Relaxed surfaces of SrZr4N6 (P2/m)

Miller indices refer to the conventional cell with roughly a = 5.7 Å, b = 3.3 Å, c = 8.6 Å, beta = 90.3°. A slab's termination, or an adsorbate's site, needn't be the most stable one. Unless it was free, the lattice is the bulk crystal's, which may come from another functional.

A (001) slab (24 N, 4 Sr and 16 Zr atoms), relaxed in r2SCAN:
44
Lattice="6.5398 0 0 3.2035 5.7015 0 0 0 32.8363" pbc="T T F"
Sr 9.635 5.638 8.014
N 1.447 0.847 9.624
N 4.827 0.836 9.62
N 3.093 3.799 9.62
N 6.372 3.729 9.761
Zr 3.142 1.838 10.425
Zr 6.406 1.877 10.69
Zr 4.775 4.666 10.69
Zr 7.965 4.661 10.665
N 4.727 2.766 12.01
N 8.005 2.762 12.067
N 6.329 5.626 12.067
N 9.632 5.636 12.086
Zr 4.738 0.864 13.416
Zr 3.074 3.707 13.416
Zr 1.505 0.881 13.534
Zr 6.381 3.734 13.603
N 3.153 1.845 14.4
N 8.027 4.697 14.412
N 6.34 1.802 14.519
N 4.676 4.645 14.519
Sr 4.59 2.686 16.426
Sr 9.563 5.596 16.41
N 4.609 0.779 18.317
N 2.937 3.637 18.317
N 1.257 0.735 18.436
N 6.126 3.585 18.424
Zr 7.772 4.548 19.233
Zr 2.904 1.699 19.303
Zr 6.212 1.716 19.421
Zr 4.539 4.575 19.421
N 4.521 2.646 20.751
N 7.824 2.656 20.77
N 6.148 5.52 20.77
N 9.426 5.516 20.826
Zr 4.543 0.703 22.147
Zr 2.838 3.616 22.147
Zr 6.187 3.621 22.172
Zr 1.268 0.742 22.412
N 7.78 4.553 23.075
N 2.962 1.733 23.212
N 6.122 1.744 23.216
N 4.52 4.483 23.216
Sr 4.517 2.643 24.823

A (001) slab (12 N, 2 Sr and 8 Zr atoms), relaxed in r2SCAN with the first 9 atoms held:
22
Lattice="3.3029 0 0 0 5.6445 0 0 0 30.9391" pbc="T T F"
N 1.651 2.688 12.059
N 0 5.511 12.059
Zr 1.651 4.535 13.413
Zr 0 1.757 13.576
N 0 3.665 14.41
N 1.651 0.753 14.521
Sr 0 5.377 16.418
N 1.651 4.355 18.315
N 0 1.444 18.427
Sr 0 0.046 7.861
N 1.651 4.638 9.548
N 0 1.706 9.702
Zr 0 3.616 10.57
Zr 1.651 0.848 10.757
Zr 0 3.351 19.327
Zr 1.651 0.566 19.457
N 1.651 2.459 20.691
N 0 5.236 20.74
Zr 0 1.471 22.305
Zr 1.651 4.288 22.263
N 1.651 0.541 23.055
N 0 3.368 23.063
